Relaxed crystal structures

EuCu2F8 (I422), relaxed in r2SCAN+rVV10:
{"group": "I422", "cell": {"a": 5.306, "c": 10.308}, "sites": [["Eu", "2a", 0, 0, 0], ["Cu", "4d", 0, 0.5, 0.25], ["F", "16k", 0.1657, 0.3186, 0.872]]}

BaGa2F8 (P4/mmm), relaxed in r2SCAN+rVV10:
{"group": "P4/mmm", "cell": {"a": 5.296, "c": 6.223}, "sites": [["Ba", "1b", 0, 0, 0.5], ["Ga", "2f", 0, 0.5, 0], ["F", "4j", 0.2432, 0.2432, 0], ["F", "4i", 0, 0.5, 0.2962]]}

MnGa2F8 (P-1), relaxed in r2SCAN+rVV10:
{"group": "P-1", "cell": {"a": 5.683, "b": 4.702, "c": 5.448, "alpha": 89.17, "beta": 110.72, "gamma": 91.34}, "sites": [["Ga", "1a", 0, 0, 0], ["Ga", "1g", 0, 0.5, 0.5], ["Mn", "1f", 0.5, 0, 0.5], ["F", "2i", 0.1377, 0.246, 0.3087], ["F", "2i", 0.1233, 0.2537, 0.7954], ["F", "2i", 0.3082, 0.8347, 0.1287], ["F", "2i", 0.3028, 0.6941, 0.6193]]}

NaNi2F8 (P-1), relaxed in r2SCAN+rVV10:
{"group": "P-1", "cell": {"a": 5.519, "b": 4.624, "c": 5.08, "alpha": 90.07, "beta": 100.86, "gamma": 85.3}, "sites": [["Ni", "1a", 0, 0, 0], ["Ni", "1g", 0, 0.5, 0.5], ["Na", "1f", 0.5, 0, 0.5], ["F", "2i", 0.1087, 0.3147, 0.2264], ["F", "2i", 0.1067, 0.1793, 0.7052], ["F", "2i", 0.3024, 0.8431, 0.099], ["F", "2i", 0.2967, 0.6171, 0.6012]]}

KNi2F8 (P-1), relaxed in r2SCAN+rVV10:
{"group": "P-1", "cell": {"a": 6.108, "b": 4.772, "c": 4.998, "alpha": 90.17, "beta": 91.55, "gamma": 82.33}, "sites": [["Ni", "1a", 0, 0, 0], ["Ni", "1g", 0, 0.5, 0.5], ["K", "1f", 0.5, 0, 0.5], ["F", "2i", 0.0798, 0.3171, 0.1951], ["F", "2i", 0.0749, 0.1717, 0.6779], ["F", "2i", 0.2793, 0.8593, 0.0344], ["F", "2i", 0.2756, 0.5611, 0.5444]]}

Ni2MnF8 (P-1), relaxed in r2SCAN+rVV10:
{"group": "P-1", "cell": {"a": 5.46, "b": 4.595, "c": 5.544, "alpha": 87.15, "beta": 113.79, "gamma": 91.05}, "sites": [["Ni", "1a", 0, 0, 0], ["Ni", "1g", 0, 0.5, 0.5], ["Mn", "1f", 0.5, 0, 0.5], ["F", "2i", 0.1881, 0.2213, 0.3548], ["F", "2i", 0.1349, 0.2864, 0.8295], ["F", "2i", 0.3662, 0.8185, 0.1937], ["F", "2i", 0.3296, 0.7428, 0.6364]]}

Ni2GeF8 (C2/m), relaxed in r2SCAN+rVV10:
{"group": "C2/m", "cell": {"a": 10.422, "b": 6.036, "c": 4.408, "beta": 92.16}, "sites": [["Ge", "2a", 0, 0, 0], ["Ni", "4e", 0.25, 0.25, 0], ["F", "4i", 0.1507, 0, 0.2388], ["F", "4i", 0.6868, 0, 0.2127], ["F", "8j", 0.9252, 0.2104, 0.2185]]}

KNi2F8 (P-1), relaxed in r2SCAN+rVV10:
{"group": "P-1", "cell": {"a": 6.07, "b": 4.796, "c": 5.103, "alpha": 90.29, "beta": 91.92, "gamma": 81.79}, "sites": [["Ni", "1a", 0, 0, 0], ["Ni", "1g", 0, 0.5, 0.5], ["K", "1f", 0.5, 0, 0.5], ["F", "2i", 0.0823, 0.3197, 0.2019], ["F", "2i", 0.0771, 0.1756, 0.6752], ["F", "2i", 0.2857, 0.8547, 0.0317], ["F", "2i", 0.2762, 0.5648, 0.5478]]}
